Relaxed surfaces of ZnSiBeO4 (R-3)

Miller indices refer to the conventional cell with roughly a = 13.2 Å, c = 8.7 Å. A slab's termination, or an adsorbate's site, needn't be the most stable one. Unless it was free, the lattice is the bulk crystal's, which may come from another functional.

A (11-20) slab (12 Be, 48 O, 12 Si and 12 Zn atoms), relaxed in r2SCAN:
84
Lattice="8.1583 0 0 3.1281 8.1716 0 0 0 28.9805" pbc="T T F"
O 9.404 3.663 7.377
Zn 8.737 2.099 8.323
Si 1.748 4.518 8.62
O 9.915 6.185 8.815
Be 10.99 7.523 8.824
O 7.464 0.843 8.973
O 6.487 4.752 8.998
O 4.286 7.161 8.993
O 3.284 3.995 9.059
O 4.99 1.889 9.204
O 2.325 1.459 9.311
Zn 4.787 5.399 9.483
Si 3.593 2.435 9.629
O 8.952 3.876 9.814
Be 5.135 8.154 9.82
Be 6.281 1.453 10.022
Si 7.379 4.183 10.166
Zn 8.739 6.961 10.186
O 6.823 2.87 10.916
O 5.881 0.321 11.148
O 7.717 5.536 11.123
O 5.649 7.711 11.181
O 3.573 2.714 11.312
O 4.446 5.268 11.543
Zn 2.989 0.977 12.296
Si 4.034 3.932 12.339
Be 5.124 6.659 12.275
Be 5.961 0.092 12.742
Si 7.884 5.636 12.756
Zn 6.775 2.601 12.881
O 9.114 6.614 13.083
O 8.245 4.081 13.188
O 6.438 6.083 13.239
O 2.666 4.233 13.262
O 1.528 1.826 13.362
O 5.11 3.433 13.41
O 4.177 7.323 13.362
O 4.441 0.587 13.521
O 7.135 0.861 13.477
Be 0.496 0.56 13.85
Si 1.403 3.343 13.876
Zn 2.773 6.217 13.872
Si 4.24 0.743 15.104
Be 5.147 3.526 15.13
Zn 5.998 6.041 15.108
O 6.667 3.224 15.504
O 9.361 3.499 15.459
O 0.533 0.652 15.57
O 4.115 2.26 15.619
O 4.594 4.934 15.619
O 10.492 6.175 15.741
O 6.105 8.025 15.718
O 5.556 0.005 15.793
O 7.816 5.644 15.897
Zn 7.026 1.485 16.1
Be 7.84 3.994 16.239
Si 9.045 6.622 16.225
Si 1.61 0.154 16.641
Zn 2.655 3.109 16.685
Be 3.647 5.598 16.706
O 4.326 6.989 17.438
O 2.07 1.372 17.668
O 7.921 3.764 17.833
O 3.122 4.547 17.8
O 9.212 6.722 17.858
O 6.978 1.216 18.064
Zn 8.191 5.296 18.795
Si 9.551 8.075 18.815
Be 7.521 2.633 18.958
O 4.85 0.21 19.166
Be 3.636 4.103 19.161
Si 2.05 1.65 19.352
Zn 3.984 6.859 19.498
O 3.319 2.627 19.67
O 8.811 2.197 19.777
O 2.359 0.091 19.922
O 6.338 3.243 20.008
O 4.485 5.096 19.987
O 10.443 7.505 19.982
Be 5.94 4.734 20.156
O 7.015 6.073 20.165
Si 7.024 7.739 20.36
Zn 5.065 1.986 20.657
O 4.398 0.423 21.603

A (10-11) slab (12 Be, 48 O, 12 Si and 12 Zn atoms), relaxed in r2SCAN with the first 35 atoms held:
84
Lattice="8.1583 0 0 -2.5151 7.7609 0 0 0 27.8504" pbc="T T F"
Zn 1.376 0.006 11.29
Si 6.554 4.503 11.393
O -0.495 3.362 11.478
Si 3.922 2.958 11.618
O 6.611 0.879 11.664
O 2.622 3.967 11.836
O 2.106 6.502 11.901
O 5.193 3.897 12.125
O -1.202 5.903 12.071
O 1.019 1.438 12.443
Be -0.491 1.938 12.479
O 3.708 1.722 12.602
Si 2.263 5.187 12.902
Zn 5.136 0.467 12.985
Be 2.253 1.247 13.431
O 0.836 4.949 13.57
Be -0.52 6.039 13.626
O 7.104 2.326 13.917
O 3.471 5.43 13.933
O 0.022 7.512 13.894
Zn 5.225 4.448 14.153
Zn 0.418 3.313 14.522
O 2.172 2.331 14.742
O 5.621 0.249 14.781
O -1.461 5.435 14.758
Be 6.163 1.722 15.049
O 4.807 2.812 15.105
Be 3.39 6.514 15.244
Zn 0.507 7.294 15.69
Si 3.38 2.574 15.773
O 1.935 6.039 16.073
Be 6.134 5.823 16.196
O 4.625 6.323 16.232
O 6.845 1.858 16.604
O 0.45 3.864 16.55
O 1.179 5.826 6.859
Be -0.074 5.023 7.4
Zn 0.486 7.477 7.406
O -0.283 3.589 7.619
O -1.115 6.224 7.831
O 3.511 1.421 7.85
Zn 2.673 5.454 7.861
O 4.477 5.417 7.999
Zn 5.117 2.214 8.469
Be 0.017 2.449 8.488
Si 5.775 5.893 8.783
O 6.854 1.67 9.019
Be 2.792 1.587 9.27
O 1.306 2.069 9.306
O 1.472 5.292 9.627
O 2.903 7.433 9.607
O 6.164 4.718 9.841
O 5.511 7.212 9.824
O 2.921 -0.001 10.127
Si 6.753 0.457 10.102
O 3.929 2.575 10.065
Si 1.627 6.722 10.327
Zn 1.133 3.557 10.472
O 3.56 1.268 16.802
O 3.011 3.792 16.822
Si 1.71 4.809 17.062
O -0.969 6.854 17.132
O 6.112 4.405 17.151
Si -0.929 3.27 17.254
Zn 7.033 0.068 17.373
Zn 4.471 4.208 18.154
Si 4.11 1.004 18.363
O 2.796 7.691 18.373
O 1.72 5.238 18.598
Si -0.965 7.251 18.714
O -0.538 2.994 18.775
O 0.284 0.544 18.965
O 4.521 2.417 19.034
Be 2.877 6.239 18.961
O 2.878 0.308 19.136
O 4.258 5.712 19.329
O -1.19 6.037 19.774
Si -0.239 1.811 19.945
Be 5.538 5.37 20.096
Be 5.538 2.603 20.287
Zn -0.319 4.328 20.444
O 6.488 1.428 20.529
O 5.846 4.029 20.718
O 0.696 2.72 20.869

A (01-12) slab (18 Be, 72 O, 18 Si and 18 Zn atoms), relaxed in r2SCAN with the first 48 atoms held:
126
Lattice="8.1583 0 0 0 13.1967 0 0 0 27.1409" pbc="T T F"
O 4.063 4.443 11.295
Zn 2.933 9.318 11.386
O 3.351 11.21 11.438
O 7.323 8.585 11.618
Zn 7.74 10.477 11.67
O 6.611 2.155 11.76
O 5.986 11.428 11.999
Zn 1.139 4.988 12.072
Si 5.895 8.031 12.061
Be 1.995 12.107 12.059
O 6.052 6.386 12.219
O 1.202 6.985 12.39
Zn 5.136 1.109 12.666
O 1.019 2.22 12.717
O 1.054 10.998 12.703
Si 3.922 3.946 12.816
O 7.664 4.364 12.91
O 3.708 2.377 13.001
Be 7.667 2.627 13.01
O 2.537 0.022 13.063
Si 6.554 5.379 13.438
O 2.966 8.719 13.4
Be 2.253 1.537 13.456
O 2.622 4.69 13.532
O 5.536 8.507 13.609
O 5.193 4.478 13.741
Si 1.604 7.818 13.703
Be 5.905 11.66 13.685
Be 0.491 10.57 14.13
O 4.45 10.819 14.14
O 5.621 13.175 14.078
O 0.495 8.833 14.231
Si 4.236 9.251 14.325
O 7.104 2.198 14.438
O 7.14 10.976 14.424
Zn 3.022 12.087 14.474
O 6.957 6.212 14.751
O 2.106 6.811 14.922
Be 6.163 1.089 15.082
O 2.172 1.769 15.142
Si 2.263 5.166 15.08
Zn 7.019 8.208 15.068
O 1.548 11.042 15.381
Zn 0.418 2.719 15.471
O 0.836 4.612 15.523
O 4.807 1.986 15.703
Zn 5.225 3.879 15.755
O 4.095 8.753 15.846
O 6.962 1.22 7.135
O 6.343 11.338 7.227
O 1.215 2.317 7.254
Zn 5.656 13.096 7.334
Si 0.191 1.244 7.881
Zn 2.41 3.442 7.9
O 0.832 12.956 8.104
O 4.052 0.493 8.162
Be 3.705 6.415 8.644
Si 6.355 10.662 8.645
O 3.314 4.861 8.686
O 3.276 7.96 8.691
O 6.041 9.031 8.667
O 2.022 10.598 8.728
Zn 7.042 7.509 8.923
O 5.242 6.619 9.08
Be 2.193 9.099 9.057
Si 1.062 11.792 9.209
Be 4.725 8.189 9.336
O 5.421 2.342 9.441
Si 4.189 1.28 9.515
O 8.057 1.757 9.531
O 7.73 11.005 9.547
O 5.119 11.216 9.534
O 2.933 2.287 9.906
Be 0.204 5.031 9.887
O 0.052 6.557 9.938
O 7.07 4.177 9.979
Be 2.972 4.023 10.108
Si 6.804 2.564 10.206
Zn 5.533 5.257 10.34
O 1.472 4.365 10.377
O 1.475 8.733 10.397
O 1.39 12.637 10.601
O 4.578 0.266 10.821
Zn 1.356 1.411 10.965
Be 0.543 7.692 11.023
O 4.711 8.394 11.027
Si 4.768 11.796 10.979
O 3.448 4.803 16.113
Be 7.615 5.505 16.118
Si 3.391 1.401 16.161
Zn 6.802 11.785 16.175
O 3.58 12.931 16.32
O 6.768 0.56 16.54
O 6.683 4.464 16.744
Zn 2.625 7.939 16.801
O 6.686 8.831 16.764
Si 1.354 10.632 16.935
Be 5.186 9.173 17.033
O 8.107 6.639 17.203
O 1.088 9.02 17.162
O 5.225 10.91 17.235
Be 7.954 8.165 17.254
O 3.039 1.981 17.607
O 0.428 2.191 17.594
O 0.101 11.44 17.61
Si 3.97 11.917 17.626
O 2.737 10.855 17.7
Be 3.434 5.007 17.805
Si 7.097 1.405 17.932
Be 5.965 4.098 18.084
O 2.917 6.577 18.061
Zn 1.116 5.688 18.217
O 6.136 2.599 18.413
Si 1.804 2.535 18.496
O 2.117 4.165 18.474
O 4.882 5.237 18.45
Be 4.453 6.781 18.497
O 4.844 8.336 18.455
O 7.327 0.241 19.037
O 4.106 12.704 18.979
Zn 5.748 9.755 19.241
Si 7.968 11.953 19.26
Zn 2.502 0.101 19.807
O 1.816 1.858 19.914
O 6.944 10.88 19.887
O 1.196 11.977 20.006

A (02-21) slab (18 Be, 72 O, 18 Si and 18 Zn atoms), relaxed in r2SCAN:
126
Lattice="9.5957 0 0 -0.5211 9.5815 0 0 0 28.2982" pbc="T T F"
O 0.609 5.342 7.225
O 7.646 4.858 7.648
O 4.858 4.419 7.742
Zn 3.581 2.895 7.826
O 5.101 1.55 7.86
O 0.59 8.634 7.88
Be 8.724 8.583 7.862
Zn 5.639 9.32 7.943
Zn 1.265 6.858 8.01
O 7.336 8.23 8.027
O 2.049 1.637 8.162
O 4.391 7.941 8.201
Si 9.149 4.755 8.258
Be 2.085 0.171 8.454
Si 6.23 4.717 8.461
O -0.162 3.297 8.914
O 2.401 3.869 9.122
Be 1.321 2.599 9.237
Si 5.66 1.963 9.323
O 6.562 3.349 9.395
Be 7.035 7.433 9.379
O 6.299 6.031 9.465
O 2.622 6.488 9.485
Si 3.525 7.904 9.513
O 6.674 0.743 9.598
O 9.262 5.878 9.619
O 2.493 9.146 9.598
Si 2.744 4.972 10.189
Zn 8.241 2.755 10.406
O 4.538 2.213 10.455
O 1.238 1.928 10.742
O 7.277 8.205 10.68
Be 7.302 0.15 10.925
Zn 2.977 1.215 10.911
O 4.345 7.714 10.939
O 4.057 4.779 11.092
Si -0.096 5.401 11.17
O 1.466 4.885 11.262
Zn 5.615 5.979 11.296
O 8.355 1.201 11.467
O 8.395 4.349 11.596
Be 4.59 3.299 11.774
Be 0.261 1.33 11.872
O 6.048 0.156 12.086
Zn 8.295 8.132 12.25
Si 4.408 8.631 12.313
O 2.92 9.343 12.349
O 6.048 3.417 12.366
O -0.03 6.533 12.395
O 0.25 9.421 12.485
O 3.5 2.646 12.783
Zn 1.872 3.588 12.818
Be 7.164 4.452 12.784
O 6.62 5.952 12.878
Zn 6.219 1.747 13.168
O 0.377 2.42 13.224
Si 1.599 9.258 13.334
O 4.632 7.677 13.584
Si 0.693 6.418 13.922
O 1.71 7.723 13.928
O 7.236 8.293 13.858
Be 6.118 6.981 13.989
O 1.588 5.099 14.089
O 8.008 3.989 14.21
Be 3.478 2.107 14.309
O 2.36 0.795 14.441
O 7.886 1.365 14.371
Si 8.903 2.67 14.377
O 4.964 1.411 14.714
Si 7.476 9.412 14.964
O 9.219 6.668 15.074
Zn 3.377 7.341 15.13
O 2.975 3.136 15.42
Be 2.431 4.636 15.514
Zn 7.724 5.5 15.48
O 6.096 6.442 15.515
O 8.825 9.249 15.813
O 0.03 2.555 15.904
O 3.547 5.671 15.932
O 6.155 9.327 15.949
Si 5.188 0.457 15.985
Zn 1.3 0.956 16.048
O 3.547 8.932 16.212
Be -0.261 7.758 16.426
Be 5.005 5.789 16.524
O 1.201 4.739 16.702
O 1.241 7.887 16.831
Zn 3.981 3.109 17.002
O 8.13 4.203 17.036
Si 0.096 3.687 17.128
O 5.538 4.309 17.206
O 5.251 1.374 17.359
Zn 6.619 7.873 17.387
Be 2.293 8.938 17.373
O 2.319 0.883 17.618
O 8.358 7.16 17.556
O 5.058 6.875 17.844
Zn 1.355 6.333 17.892
Si 6.851 4.116 18.109
O 0.334 3.21 18.68
O 2.921 8.345 18.701
O 6.582 9.524 18.701
Si 6.07 1.184 18.786
O 6.974 2.6 18.813
O 3.296 3.057 18.833
Be 2.561 1.655 18.919
O 3.034 5.739 18.904
Si 3.936 7.125 18.975
Be 8.275 6.488 19.061
O 7.195 5.219 19.177
O 0.162 5.791 19.384
Si 3.366 4.371 19.837
Be 7.511 8.917 19.844
Si 0.447 4.333 20.041
O 5.205 1.147 20.097
O 7.547 7.451 20.137
O 2.26 0.858 20.271
Zn 8.331 2.23 20.288
Be 0.872 0.505 20.436
O 9.006 0.454 20.418
O 4.494 7.538 20.438
Zn 3.435 9.349 20.355
Zn 6.015 6.193 20.472
O 4.738 4.669 20.557
O 1.95 4.23 20.65
O 8.987 3.746 21.073
